Relaxed structures: P21/m Zn3Mo2O9(001) on I-42d CuGaSe2(101)

2 cells of Zn3Mo2O9(001) on 3 of CuGaSe2(101), with [010] along [11-1]; the film is strained by −0.9% and −4.3% in the plane and +3.1% along its normal. The learned potential PET-MAD placed the film on the substrate, for up to three pairs of terminations. DFT then relaxed up to 6 Å on each side of the interface, with the rest of the substrate held and the rest of the film rigid, and the same atoms of each slab alone.

The interface (30 Cu, 30 Ga, 24 Mo, 108 O, 60 Se and 36 Zn atoms), relaxed in r2SCAN+rVV10:
288
Lattice="-2.7971 6.1885 0 -13.9858 -6.1885 0 0 0 60.48" pbc="T T F"
Se -12.968 1.667 6.675
Se -7.374 1.667 6.675
Se -1.78 1.667 6.675
Cu -14.066 -5.806 7.366
Cu -11.269 0.382 7.366
Cu -5.675 0.382 7.366
Cu -14.308 -3.24 7.961
Cu -8.714 -3.24 7.961
Cu -5.917 2.949 7.961
Se -15.28 -0.962 8.258
Se -9.686 -0.962 8.258
Se -4.092 -0.962 8.258
Ga -13.901 1.01 8.767
Ga -8.307 1.01 8.767
Ga -2.712 1.01 8.767
Se -12.566 -3.348 9.512
Se -9.768 2.841 9.512
Se -4.174 2.84 9.512
Ga -11.184 -1.436 10.108
Ga -5.59 -1.436 10.108
Ga -2.793 4.752 10.108
Se -12.591 0.419 10.747
Se -6.996 0.419 10.747
Se -1.402 0.419 10.747
Cu -13.991 -3.923 11.35
Cu -11.194 2.265 11.35
Cu -5.6 2.265 11.35
Se -15.363 -2.063 11.974
Se -9.768 -2.063 11.974
Se -6.971 4.126 11.974
Cu -13.986 -0.2 12.598
Cu -8.392 -0.199 12.598
Cu -2.797 -0.199 12.598
Se -12.587 -4.535 13.202
Se -9.79 1.654 13.202
Se -4.196 1.654 13.202
Ga -11.189 -2.662 13.845
Ga -8.392 3.527 13.845
Ga -2.797 3.527 13.845
Se -12.609 -0.798 14.469
Se -7.015 -0.798 14.469
Se -4.217 5.39 14.469
Ga -13.986 -5.124 15.093
Ga -11.189 1.065 15.093
Ga -5.594 1.065 15.093
Se -9.79 -3.251 15.736
Se -6.993 2.938 15.736
Se -1.399 2.938 15.736
Cu -13.986 -1.397 16.34
Cu -8.392 -1.397 16.34
Cu -5.594 4.791 16.34
Se -15.363 0.466 16.964
Se -9.768 0.466 16.964
Se -4.174 0.466 16.964
Cu -11.189 -3.859 17.588
Cu -8.392 2.329 17.588
Cu -2.797 2.329 17.588
Se -12.587 -2.006 18.192
Se -6.993 -2.006 18.192
Se -4.196 4.183 18.192
Ga -11.189 -0.133 18.835
Ga -5.594 -0.133 18.835
Ga -2.797 6.055 18.835
Se -12.609 1.73 19.459
Se -7.014 1.73 19.459
Se -1.42 1.73 19.459
Ga -13.986 -2.595 20.083
Ga -8.392 -2.595 20.083
Ga -5.594 3.593 20.083
Se -15.384 -0.722 20.726
Se -9.79 -0.722 20.726
Se -4.196 -0.722 20.726
Cu -13.986 1.131 21.331
Cu -8.392 1.131 21.331
Cu -2.797 1.131 21.331
Se -12.566 -3.194 21.954
Se -9.768 2.994 21.954
Se -4.174 2.994 21.954
Cu -11.189 -1.331 22.578
Cu -5.594 -1.331 22.578
Cu -2.797 4.858 22.578
Se -12.587 0.523 23.183
Se -6.993 0.523 23.183
Se -1.399 0.523 23.183
Ga -13.986 -3.793 23.826
Ga -11.189 2.396 23.826
Ga -5.594 2.396 23.826
Se -15.406 -1.93 24.449
Se -9.812 -1.93 24.449
Se -7.014 4.259 24.449
Ga -13.986 -0.066 25.073
Ga -8.392 -0.066 25.073
Ga -2.797 -0.066 25.073
Se -12.562 -4.362 25.713
Se -9.795 1.795 25.728
Se -4.188 1.811 25.709
Cu -8.421 3.666 26.302
Cu -11.098 -2.549 26.404
Cu -2.78 3.656 26.354
Se -12.54 -0.66 26.889
Se -6.984 -0.667 26.94
Se -4.191 5.527 26.943
Cu -13.963 -5.03 27.515
Cu -5.628 1.233 27.541
Cu -11.04 1.11 27.671
Se -7.003 3.091 28.145
Se -9.731 -3.274 28.249
Se -15.294 -3.117 28.166
Ga -8.361 -1.335 28.85
Ga -2.881 -1.184 28.784
Ga -14.004 -1.114 28.76
Se -12.725 -5.589 29.496
Se -4.324 0.651 29.457
Ga -3.209 2.701 29.499
Se -9.7 0.524 29.584
Ga -11.377 -3.642 30.033
Ga -8.255 2.326 30.108
Se -12.209 -1.415 30.278
Se -6.997 -2.017 30.675
Se -4.282 4.418 30.68
O -7.109 1.895 31.563
Zn -6.056 0.181 31.76
O -11.56 -4.002 31.936
Zn -6.493 3.693 31.932
O -4.488 -0.818 32.142
Zn -14.621 0.299 32.197
Zn -13.024 -2.526 32.326
O -14.646 -1.546 32.274
O -1.954 0.778 33.306
O -8.77 -2.759 33.434
O -7.228 -0.284 33.515
Zn -10.541 -3.509 33.645
O -11.614 -1.788 33.663
Zn -3.636 -0.184 33.69
O -12.931 0.705 33.686
O -4.92 1.409 33.682
O -8.712 3.245 33.737
O -5.473 4.126 33.681
O -16.02 0.087 33.797
Zn -8.205 1.369 33.878
O -13.904 -3.439 33.997
Zn -15.317 -1.828 34.025
O -10.042 0.613 34.008
Mo -7.362 -1.995 34.129
Mo -0.57 1.129 34.324
Mo -11.56 -0.164 34.411
O -2.817 3.237 34.537
Mo -4.55 2.891 34.551
O -10.634 -3.467 35.647
O -3.713 -0.307 35.64
O -14.657 -1.422 35.838
O -7.73 1.555 35.811
O -7.587 -1.991 35.859
O -0.919 0.85 36.022
O -11.729 -0.233 36.15
O -5.086 2.81 36.211
Mo -10.931 -3.543 37.373
Mo -3.938 -0.449 37.373
Mo -15.041 -1.646 37.533
Mo -8.048 1.449 37.533
O -12.497 -4.27 37.689
O -5.504 -1.176 37.689
Zn -14.276 -5.027 37.879
Zn -7.283 -1.933 37.879
O -8.384 -0.232 37.989
O -9.526 2.292 38.001
O -1.391 2.863 37.989
O -2.533 5.386 38.001
Zn -11.94 -0.273 38.135
Zn -4.947 2.821 38.135
O -10.797 -1.956 38.155
O -3.804 1.138 38.155
O -12.474 1.7 38.179
O -5.481 4.794 38.179
O -13.708 -1.018 38.495
O -6.715 2.077 38.495
O -8.067 -2.269 39.664
Zn -9.499 -1.045 39.719
O -1.074 0.825 39.664
Zn -10.9 2.045 39.723
Zn -2.506 2.049 39.719
Zn -3.907 5.14 39.723
O -10.935 0.171 39.78
O -3.942 3.265 39.78
O -12.288 -4.165 40.95
O -5.295 -1.071 40.95
Zn -14.052 -4.921 41.309
O -15.199 -3.237 41.287
Zn -7.059 -1.826 41.309
O -16.314 -0.702 41.265
O -8.206 -0.143 41.287
O -9.321 2.393 41.265
O -12.271 1.793 41.443
O -5.278 4.888 41.443
O -10.614 -1.866 41.456
O -3.621 1.228 41.456
Zn -11.717 -0.169 41.567
Zn -4.724 2.926 41.567
O -13.494 -0.929 41.757
O -6.501 2.165 41.757
Mo -10.95 -3.546 41.91
Mo -3.957 -0.452 41.91
Mo -15.062 -1.652 42.072
Mo -8.07 1.442 42.072
O -14.159 -4.971 43.281
O -7.166 -1.877 43.281
O -11.18 0.076 43.462
O -4.187 3.17 43.462
O -11.283 -3.706 43.629
O -4.29 -0.612 43.629
O -15.302 -1.756 43.809
O -8.309 1.338 43.809
Mo -14.397 -5.077 45.018
Mo -7.404 -1.982 45.018
Mo -11.514 -0.085 45.179
Mo -4.521 3.009 45.179
O -8.97 -2.71 45.335
O -1.977 0.385 45.335
Zn -10.749 -3.467 45.524
Zn -3.756 -0.373 45.524
O -11.85 -1.765 45.635
O -12.992 0.758 45.647
O -4.857 1.329 45.635
O -5.999 3.852 45.647
O -14.263 -3.49 45.8
Zn -15.406 -1.807 45.78
O -7.27 -0.396 45.8
O -15.941 0.166 45.824
Zn -8.413 1.287 45.78
O -8.948 3.261 45.824
O -10.181 0.543 46.141
O -3.188 3.637 46.141
O -11.533 -3.803 47.309
O -4.54 -0.709 47.309
Zn -12.965 -2.579 47.364
O -14.401 -1.362 47.425
Zn -14.366 0.512 47.368
Zn -5.972 0.515 47.364
O -7.408 1.732 47.425
Zn -7.373 3.606 47.368
O -8.761 -2.605 48.595
O -1.769 0.489 48.595
O -11.63 -1.662 48.845
O -4.637 1.432 48.845
O -12.79 0.894 48.856
O -5.797 3.988 48.856
Zn -10.536 -3.353 48.98
Zn -3.543 -0.259 48.98
O -14.066 -3.405 49.134
O -7.073 -0.311 49.134
O -15.701 0.248 49.129
O -8.708 3.342 49.129
Zn -15.124 -1.689 49.272
O -9.924 0.647 49.293
Zn -8.132 1.405 49.272
O -2.931 3.741 49.293
Mo -14.403 -5.095 49.543
Mo -7.41 -2.001 49.543
Mo -11.496 -0.062 49.588
Mo -4.503 3.032 49.588
O -10.614 -3.375 50.974
O -3.621 -0.281 50.974
O -7.782 -2.183 51.248
O -14.782 -1.543 51.234
O -0.789 0.911 51.248
O -7.789 1.551 51.234
O -11.755 -0.181 51.306
O -4.762 2.913 51.306
Mo -10.768 -3.45 52.725
Mo -3.776 -0.355 52.725
Mo -14.995 -1.647 52.976
Mo -8.002 1.447 52.976
Zn -14.107 -4.98 53.053
O -12.334 -4.173 53.069
Zn -7.114 -1.886 53.053
O -5.341 -1.078 53.069
Zn -11.863 -0.213 53.232
Zn -4.87 2.881 53.232
O -10.736 -1.814 53.429
O -3.744 1.281 53.429
O -12.304 1.693 53.425
O -5.311 4.787 53.425
O -15.147 -3.358 53.455
O -16.392 -0.646 53.459
O -8.154 -0.264 53.455
O -9.399 2.448 53.459
O -13.563 -0.985 53.751
O -6.57 2.109 53.751

The strained slab of P21/m Zn3Mo2O9(001) alone (24 Mo, 108 O and 36 Zn atoms), relaxed in r2SCAN+rVV10:
168
Lattice="-2.7971 6.1885 0 -13.9858 -6.1885 0 0 0 35.84" pbc="T T F"
O -11.7 -3.893 7.072
O -4.72 -0.752 7.071
O -14.341 -1.367 7.177
Zn -14.439 0.468 7.247
O -7.364 1.784 7.174
Zn -7.39 3.615 7.245
Zn -12.983 -2.595 7.26
Zn -6.052 0.5 7.258
O -8.794 -2.742 8.339
O -1.926 0.637 8.344
Zn -10.603 -3.411 8.647
O -11.591 -1.646 8.63
Zn -3.628 -0.268 8.649
O -5.737 4.016 8.606
O -12.912 0.809 8.724
O -4.792 1.392 8.748
O -7.277 -0.367 8.819
O -15.922 0.14 8.78
Zn -15.198 -1.737 8.925
Zn -8.226 1.406 8.92
O -8.755 3.366 8.908
O -14.061 -3.422 8.954
O -10.053 0.747 9.155
O -2.931 3.556 9.176
Mo -7.506 -2.055 9.309
Mo -0.538 1.092 9.313
Mo -11.569 -0.079 9.461
Mo -4.566 2.995 9.466
O -10.673 -3.422 10.649
O -3.678 -0.338 10.649
O -14.686 -1.436 10.834
O -7.676 1.611 10.832
O -7.879 -2.185 11.016
O -0.869 0.861 11.018
O -11.803 -0.245 11.185
O -4.868 2.951 11.186
Mo -10.918 -3.526 12.382
Mo -3.925 -0.431 12.382
Mo -15.028 -1.628 12.542
Mo -8.036 1.466 12.542
O -12.484 -4.253 12.698
O -5.491 -1.159 12.698
Zn -14.263 -5.01 12.888
Zn -7.271 -1.916 12.888
O -8.371 -0.214 12.998
O -9.513 2.309 13.011
O -1.378 2.88 12.998
O -2.521 5.403 13.011
Zn -11.927 -0.256 13.144
Zn -4.934 2.838 13.144
O -10.784 -1.939 13.164
O -3.791 1.155 13.164
O -12.462 1.717 13.188
O -5.469 4.812 13.188
O -13.695 -1 13.505
O -6.702 2.094 13.505
O -8.054 -2.252 14.673
Zn -9.486 -1.028 14.728
O -1.062 0.842 14.673
Zn -10.887 2.063 14.732
Zn -2.493 2.066 14.728
Zn -3.894 5.157 14.732
O -10.922 0.189 14.789
O -3.929 3.283 14.789
O -12.275 -4.148 15.959
O -5.283 -1.054 15.959
Zn -14.04 -4.903 16.319
O -15.186 -3.22 16.297
Zn -7.047 -1.809 16.319
O -16.301 -0.684 16.274
O -8.194 -0.126 16.297
O -9.308 2.41 16.274
O -10.602 -1.849 16.465
O -3.609 1.246 16.465
O -12.258 1.811 16.453
O -5.266 4.905 16.453
Zn -11.704 -0.151 16.576
Zn -4.711 2.943 16.576
O -13.482 -0.912 16.766
O -6.489 2.182 16.766
Mo -10.937 -3.529 16.92
Mo -3.944 -0.434 16.92
Mo -15.05 -1.635 17.081
Mo -8.057 1.459 17.081
O -14.147 -4.954 18.29
O -7.154 -1.86 18.29
O -11.167 0.093 18.471
O -4.174 3.188 18.471
O -11.271 -3.689 18.638
O -4.278 -0.595 18.638
O -15.29 -1.739 18.818
O -8.297 1.355 18.818
Mo -14.384 -5.059 20.027
Mo -7.392 -1.965 20.027
Mo -11.502 -0.068 20.188
Mo -4.509 3.027 20.188
O -8.957 -2.692 20.344
O -1.965 0.402 20.344
Zn -10.737 -3.45 20.533
Zn -3.744 -0.355 20.533
O -11.838 -1.748 20.644
O -4.845 1.346 20.644
O -12.98 0.775 20.656
O -5.987 3.87 20.656
O -14.251 -3.473 20.809
Zn -15.393 -1.79 20.79
O -7.258 -0.379 20.809
O -15.928 0.184 20.834
Zn -8.4 1.305 20.79
O -8.935 3.278 20.834
O -10.169 0.56 21.15
O -3.176 3.654 21.15
O -11.521 -3.786 22.319
O -4.528 -0.692 22.319
Zn -12.952 -2.562 22.374
O -14.388 -1.345 22.434
Zn -14.354 0.529 22.378
Zn -5.96 0.532 22.374
O -7.396 1.749 22.434
Zn -7.361 3.623 22.378
O -8.749 -2.588 23.605
O -1.756 0.507 23.605
O -11.618 -1.644 23.854
O -12.777 0.911 23.865
O -4.625 1.45 23.854
O -5.784 4.006 23.865
Zn -10.524 -3.336 23.99
Zn -3.531 -0.241 23.99
O -14.054 -3.388 24.143
O -7.061 -0.294 24.143
O -15.689 0.266 24.139
O -8.696 3.36 24.139
Zn -15.112 -1.672 24.281
O -9.912 0.664 24.302
Zn -8.119 1.422 24.281
O -2.919 3.759 24.302
Mo -14.39 -5.078 24.552
Mo -7.398 -1.984 24.552
Mo -11.483 -0.045 24.598
Mo -4.49 3.049 24.598
O -10.602 -3.358 25.983
O -3.609 -0.264 25.983
O -14.77 -1.526 26.244
O -7.777 1.568 26.244
O -7.769 -2.166 26.257
O -11.743 -0.164 26.315
O -0.777 0.929 26.257
O -4.75 2.93 26.315
Mo -10.756 -3.432 27.735
Mo -3.763 -0.338 27.735
Mo -14.983 -1.63 27.985
Mo -7.99 1.464 27.985
Zn -14.095 -4.963 28.062
O -12.322 -4.155 28.078
Zn -7.102 -1.869 28.062
O -5.329 -1.061 28.078
Zn -11.85 -0.195 28.242
Zn -4.857 2.899 28.242
O -10.724 -1.796 28.438
O -3.731 1.298 28.438
O -12.292 1.71 28.434
O -5.299 4.804 28.434
O -15.134 -3.341 28.464
O -16.379 -0.629 28.468
O -8.141 -0.247 28.464
O -9.386 2.465 28.468
O -13.551 -0.968 28.76
O -6.558 2.126 28.76

The interface (30 Cu, 30 Ga, 24 Mo, 108 O, 60 Se and 36 Zn atoms), relaxed in r2SCAN+rVV10:
288
Lattice="-2.7971 6.1885 0 -13.9858 -6.1885 0 0 0 61.44" pbc="T T F"
Se -12.968 1.667 6.792
Se -7.374 1.667 6.792
Se -1.78 1.667 6.792
Cu -14.066 -5.806 7.482
Cu -11.269 0.382 7.482
Cu -5.675 0.382 7.482
Cu -14.308 -3.24 8.078
Cu -8.714 -3.24 8.078
Cu -5.917 2.949 8.078
Se -15.28 -0.962 8.375
Se -9.686 -0.962 8.375
Se -4.092 -0.962 8.375
Ga -13.901 1.01 8.883
Ga -8.307 1.01 8.883
Ga -2.712 1.01 8.883
Se -12.566 -3.348 9.628
Se -9.768 2.841 9.628
Se -4.174 2.84 9.628
Ga -11.184 -1.436 10.225
Ga -5.59 -1.436 10.225
Ga -2.793 4.752 10.225
Se -12.591 0.419 10.863
Se -6.996 0.419 10.863
Se -1.402 0.419 10.863
Cu -13.991 -3.923 11.467
Cu -11.194 2.265 11.467
Cu -5.6 2.265 11.467
Se -15.363 -2.063 12.09
Se -9.768 -2.063 12.09
Se -6.971 4.126 12.09
Cu -13.986 -0.2 12.714
Cu -8.392 -0.199 12.714
Cu -2.797 -0.199 12.714
Se -12.587 -4.535 13.319
Se -9.79 1.654 13.319
Se -4.196 1.654 13.319
Ga -11.189 -2.662 13.962
Ga -8.392 3.527 13.962
Ga -2.797 3.527 13.962
Se -12.609 -0.798 14.585
Se -7.015 -0.798 14.585
Se -4.217 5.39 14.585
Ga -13.986 -5.124 15.209
Ga -11.189 1.065 15.209
Ga -5.594 1.065 15.209
Se -9.79 -3.251 15.852
Se -6.993 2.938 15.852
Se -1.399 2.938 15.852
Cu -13.986 -1.397 16.457
Cu -8.392 -1.397 16.457
Cu -5.594 4.791 16.457
Se -15.363 0.466 17.081
Se -9.768 0.466 17.081
Se -4.174 0.466 17.081
Cu -11.189 -3.859 17.704
Cu -8.392 2.329 17.704
Cu -2.797 2.329 17.704
Se -12.587 -2.006 18.309
Se -6.993 -2.006 18.309
Se -4.196 4.183 18.309
Ga -11.189 -0.133 18.952
Ga -5.594 -0.133 18.952
Ga -2.797 6.055 18.952
Se -12.609 1.73 19.576
Se -7.014 1.73 19.576
Se -1.42 1.73 19.576
Ga -13.986 -2.595 20.2
Ga -8.392 -2.595 20.2
Ga -5.594 3.593 20.2
Se -15.384 -0.722 20.843
Se -9.79 -0.722 20.843
Se -4.196 -0.722 20.843
Cu -13.986 1.131 21.447
Cu -8.392 1.131 21.447
Cu -2.797 1.131 21.447
Se -12.566 -3.194 22.071
Se -9.768 2.994 22.071
Se -4.174 2.994 22.071
Cu -11.189 -1.331 22.695
Cu -5.594 -1.331 22.695
Cu -2.797 4.858 22.695
Se -12.587 0.523 23.299
Se -6.993 0.523 23.299
Se -1.399 0.523 23.299
Ga -13.986 -3.793 23.942
Ga -11.189 2.396 23.942
Ga -5.594 2.396 23.942
Se -15.406 -1.93 24.566
Se -9.812 -1.93 24.566
Se -7.014 4.259 24.566
Ga -13.986 -0.066 25.19
Ga -8.392 -0.066 25.19
Ga -2.797 -0.066 25.19
Se -12.551 -4.359 25.831
Se -4.217 1.78 25.829
Se -9.82 1.791 25.857
Cu -5.662 -2.498 26.404
Cu -2.828 3.634 26.395
Cu -11.165 -2.491 26.488
Se -4.163 5.507 27.027
Se -7.06 -0.668 27.093
Se -12.56 -0.637 27.143
Cu -13.877 -5.111 27.673
Cu -5.614 1.136 27.675
Cu -11.144 1.235 27.827
Se -1.345 2.947 28.135
Se -6.898 3.128 28.137
Se -9.77 -3.065 28.372
Ga -14.066 -1.348 28.941
Ga -2.778 -1.169 28.946
Ga -8.474 -1.064 29.074
Se -15.503 0.429 29.63
Se -4.318 0.569 29.592
Se -9.792 0.838 29.795
Ga -2.994 2.524 29.791
Ga -8.469 2.849 29.883
Ga -11.294 -3.885 30.034
Se -4.032 4.445 30.726
Se -6.915 -1.553 30.796
Se -12.774 -2.203 30.871
O -7.055 3.065 31.34
O -2.061 1.913 31.431
O -9.852 -1.784 31.578
O -13.31 1.37 31.643
O -4.26 0.915 33.089
Mo -2.652 1.647 33.054
Mo -6.942 3.286 33.066
Mo -13.897 0.69 33.17
Zn -13.113 -2.711 33.338
Mo -9.789 -1.567 33.252
O -14.254 -1.044 33.35
O -12.648 -4.718 33.547
O -5.502 -1.907 33.663
Zn -5.866 0.049 33.677
O -9.639 0.193 33.704
O -7.087 1.646 33.738
O -5.469 4.033 33.667
Zn -3.753 4.861 33.849
O -8.419 -2.567 33.929
O -11.312 -2.175 33.88
O -1.476 0.595 33.872
O -2.632 3.214 33.908
Zn -10.852 1.676 34.109
O -12.663 1.05 34.386
Zn -13.839 -5.059 35.326
O -13.833 -3.164 35.256
Zn -6.927 -2.137 35.399
Zn -15.284 -2.018 35.445
O -6.781 -0.268 35.397
Zn -8.208 0.974 35.403
O -2.697 5.42 35.453
O -9.634 2.18 35.562
O -11.1 -1.922 36.695
O -4.006 0.959 36.651
Zn -12.816 -2.8 36.949
O -12.218 -4.735 36.953
O -5.341 -1.765 37.032
O -14.014 -1.155 37.033
Zn -5.788 0.22 37.029
O -6.844 1.956 36.971
O -8.287 -2.411 37.107
O -2.46 3.335 37.136
O -9.224 0.209 37.209
O -1.158 0.875 37.157
Zn -10.423 1.867 37.318
Zn -3.475 5.091 37.269
O -5.282 4.356 37.438
O -12.172 1.032 37.494
Mo -9.686 -1.451 37.611
Mo -2.693 1.643 37.611
Mo -13.799 0.442 37.772
Mo -6.806 3.537 37.772
O -12.896 -2.877 38.981
O -5.903 0.217 38.981
O -9.916 2.17 39.162
O -2.924 5.265 39.162
O -10.02 -1.612 39.329
O -3.027 1.482 39.329
O -14.039 0.338 39.509
O -7.046 3.433 39.509
Mo -13.134 -2.982 40.718
Mo -6.141 0.112 40.718
Mo -10.251 2.009 40.879
Mo -3.258 5.103 40.879
O -14.7 -3.709 41.035
O -7.707 -0.615 41.035
Zn -9.486 -1.373 41.224
Zn -2.493 1.722 41.224
O -8.932 -3.336 41.347
O -1.939 -0.242 41.347
O -10.587 0.329 41.335
O -3.594 3.423 41.335
O -11.88 -3.928 41.524
O -13 -1.396 41.5
O -4.887 -0.834 41.524
Zn -14.142 0.287 41.48
O -6.007 1.698 41.5
Zn -7.15 3.382 41.48
O -15.911 -0.457 41.841
O -8.918 2.637 41.841
O -10.27 -1.709 43.009
O -3.277 1.385 43.009
Zn -10.305 -3.582 43.068
Zn -11.701 -0.485 43.064
Zn -3.312 -0.488 43.068
O -13.137 0.732 43.125
Zn -4.709 2.609 43.064
O -6.145 3.826 43.125
O -14.491 -3.605 44.295
O -7.498 -0.51 44.295
O -8.727 -3.235 44.61
O -1.734 -0.141 44.61
O -10.409 0.417 44.633
O -3.416 3.512 44.633
Zn -9.262 -1.266 44.655
Zn -2.269 1.828 44.655
O -11.677 -3.835 44.789
O -12.817 -1.306 44.801
O -4.684 -0.74 44.789
O -5.824 1.789 44.801
Zn -13.92 0.392 44.912
Zn -6.927 3.486 44.912
O -15.697 -0.369 45.102
O -8.704 2.726 45.102
Mo -13.152 -2.985 45.256
Mo -6.16 0.109 45.256
Mo -10.273 2.003 45.417
Mo -3.28 5.097 45.417
O -9.369 -1.316 46.626
O -2.376 1.778 46.626
O -13.383 0.637 46.807
O -6.39 3.731 46.807
O -13.486 -3.146 46.974
O -6.493 -0.052 46.974
O -10.512 1.899 47.154
O -3.519 4.993 47.154
Mo -9.607 -1.422 48.363
Mo -2.614 1.673 48.363
Mo -13.717 0.476 48.524
Mo -6.724 3.57 48.524
O -11.173 -2.149 48.68
O -4.18 0.945 48.68
Zn -12.973 -2.92 48.817
Zn -5.98 0.175 48.817
O -12.397 -4.863 48.993
O -5.404 -1.769 48.993
O -14.049 -1.2 48.968
O -7.056 1.895 48.968
O -8.334 -2.37 49.142
O -9.49 0.162 49.145
O -1.341 0.725 49.142
Zn -10.597 1.863 49.117
O -2.498 3.256 49.145
Zn -3.604 4.958 49.117
O -12.363 1.075 49.483
O -5.37 4.169 49.483
O -13.743 -3.245 50.594
O -6.75 -0.151 50.594
Zn -13.683 -5.109 50.847
Zn -15.126 -1.986 50.816
Zn -6.69 -2.015 50.847
Zn -8.133 1.108 50.816
O -9.602 2.292 50.78
O -2.609 5.386 50.78
Zn -12.383 -2.626 51.838
O -10.654 -1.88 51.778
Zn -5.39 0.468 51.838
O -3.661 1.214 51.778
O -12.023 -4.568 52.183
O -5.03 -1.474 52.183
O -13.6 -1.08 52.173
O -6.607 2.015 52.173
Zn -10.478 1.904 52.483
Zn -3.485 4.998 52.483
O -7.912 -2.299 52.674
O -9.141 0.425 52.681
O -0.92 0.795 52.674
O -2.148 3.52 52.681
Mo -9.43 -1.345 52.96
Mo -2.438 1.749 52.96
Mo -13.692 0.499 53.061
Mo -6.699 3.593 53.061
O -12.072 1.221 53.214
O -5.079 4.316 53.214
O -10.024 -1.61 54.514
O -3.032 1.484 54.514
O -14.337 0.207 54.589
O -7.344 3.301 54.589

The strained slab of P21/m Zn3Mo2O9(001) alone (24 Mo, 108 O and 36 Zn atoms), relaxed in r2SCAN+rVV10:
168
Lattice="-2.7971 6.1885 0 -13.9858 -6.1885 0 0 0 38.4" pbc="T T F"
O -9.128 -1.187 7.67
O -2.135 1.907 7.67
O -13.393 0.65 7.753
O -6.4 3.745 7.753
O -11.361 -2.195 9.074
O -4.368 0.899 9.074
Mo -9.741 -1.473 9.213
Mo -2.748 1.622 9.213
Mo -13.993 0.374 9.302
Mo -7 3.468 9.302
O -12.715 -4.864 9.597
O -5.723 -1.77 9.597
O -14.29 -1.395 9.584
O -7.297 1.699 9.584
Zn -12.961 -2.881 9.781
Zn -5.968 0.213 9.781
O -8.602 -2.586 10.084
O -9.822 0.107 10.099
O -1.61 0.508 10.084
O -2.829 3.201 10.099
O -12.77 0.906 10.487
Zn -11.044 1.659 10.454
O -5.777 4 10.487
Zn -4.051 4.753 10.454
Zn -13.926 -5.145 11.431
Zn -6.933 -2.051 11.431
O -13.825 -3.265 11.489
Zn -15.299 -2.09 11.452
O -6.832 -0.171 11.489
Zn -8.306 1.004 11.452
O -9.675 2.276 11.677
O -2.683 5.37 11.677
O -11.059 -2.04 12.779
O -4.066 1.055 12.779
O -12.286 -4.785 13.123
O -5.293 -1.691 13.123
O -13.944 -1.139 13.126
O -6.952 1.955 13.127
Zn -12.824 -2.83 13.151
Zn -5.832 0.264 13.151
O -8.227 -2.301 13.273
O -9.357 0.227 13.296
O -1.234 0.793 13.273
O -2.364 3.321 13.296
Zn -10.444 1.944 13.458
Zn -3.451 5.038 13.458
O -12.229 1.153 13.599
O -5.237 4.247 13.599
Mo -9.703 -1.448 13.743
Mo -2.71 1.647 13.743
Mo -13.816 0.446 13.904
Mo -6.823 3.541 13.904
O -12.912 -2.873 15.113
O -5.92 0.221 15.113
O -9.933 2.174 15.294
O -2.94 5.269 15.294
O -10.037 -1.608 15.461
O -3.044 1.486 15.461
O -14.056 0.342 15.641
O -7.063 3.437 15.641
Mo -13.15 -2.978 16.85
Mo -6.158 0.116 16.85
Mo -10.268 2.013 17.011
Mo -3.275 5.107 17.011
O -14.716 -3.705 17.167
O -7.724 -0.611 17.167
Zn -9.503 -1.369 17.356
Zn -2.51 1.726 17.356
O -8.949 -3.332 17.479
O -1.956 -0.238 17.479
O -10.604 0.333 17.467
O -3.611 3.427 17.467
O -13.017 -1.392 17.632
Zn -14.159 0.291 17.613
O -6.024 1.702 17.632
Zn -7.167 3.386 17.613
O -11.897 -3.924 17.657
O -4.904 -0.83 17.657
O -15.928 -0.453 17.973
O -8.935 2.641 17.973
O -10.287 -1.705 19.142
O -3.294 1.389 19.142
Zn -10.322 -3.578 19.201
Zn -11.718 -0.481 19.197
Zn -3.329 -0.484 19.201
Zn -4.726 2.613 19.197
O -13.154 0.736 19.257
O -6.162 3.83 19.257
O -14.508 -3.601 20.427
O -7.515 -0.506 20.427
O -8.744 -3.231 20.742
O -1.751 -0.137 20.742
Zn -9.279 -1.262 20.787
O -10.426 0.421 20.765
Zn -2.286 1.832 20.787
O -3.433 3.516 20.765
O -11.694 -3.831 20.921
O -12.834 -1.302 20.933
O -4.701 -0.736 20.921
O -5.841 1.793 20.933
Zn -13.937 0.396 21.044
Zn -6.944 3.49 21.044
O -15.714 -0.365 21.234
O -8.721 2.73 21.234
Mo -13.169 -2.981 21.388
Mo -6.176 0.113 21.388
Mo -10.29 2.007 21.549
Mo -3.297 5.101 21.549
O -9.386 -1.312 22.759
O -2.393 1.782 22.759
O -13.4 0.641 22.939
O -6.407 3.735 22.939
O -13.503 -3.142 23.106
O -6.51 -0.048 23.106
O -10.529 1.903 23.286
O -3.536 4.997 23.286
Mo -9.624 -1.418 24.495
Mo -2.631 1.677 24.495
Mo -13.734 0.479 24.656
Mo -6.741 3.574 24.656
O -11.19 -2.145 24.812
O -4.197 0.949 24.812
Zn -12.989 -2.916 24.949
Zn -5.997 0.179 24.949
O -12.414 -4.859 25.125
O -5.421 -1.765 25.125
O -14.066 -1.196 25.101
O -7.073 1.899 25.101
Zn -10.614 1.867 25.25
Zn -3.621 4.962 25.25
O -8.351 -2.366 25.274
O -9.507 0.166 25.277
O -1.358 0.729 25.274
O -2.514 3.26 25.277
O -12.38 1.079 25.615
O -5.387 4.173 25.615
O -13.76 -3.241 26.726
O -6.767 -0.147 26.726
Zn -15.143 -1.982 26.948
Zn -8.15 1.112 26.948
O -9.619 2.296 26.912
O -2.626 5.39 26.912
Zn -13.7 -5.105 26.979
Zn -6.707 -2.011 26.979
O -10.671 -1.876 27.91
O -3.678 1.218 27.91
Zn -12.4 -2.623 27.97
Zn -5.407 0.472 27.97
O -12.04 -4.564 28.315
O -5.047 -1.47 28.315
O -13.617 -1.076 28.305
O -6.624 2.019 28.305
Zn -10.495 1.908 28.615
Zn -3.502 5.002 28.615
O -7.929 -2.295 28.806
O -9.158 0.429 28.813
O -0.936 0.799 28.806
O -2.165 3.524 28.813
Mo -9.447 -1.341 29.092
Mo -2.454 1.753 29.092
Mo -13.709 0.503 29.193
Mo -6.716 3.597 29.193
O -12.089 1.225 29.346
O -5.096 4.32 29.346
O -10.041 -1.606 30.646
O -3.049 1.488 30.646
O -14.354 0.211 30.721
O -7.361 3.305 30.721
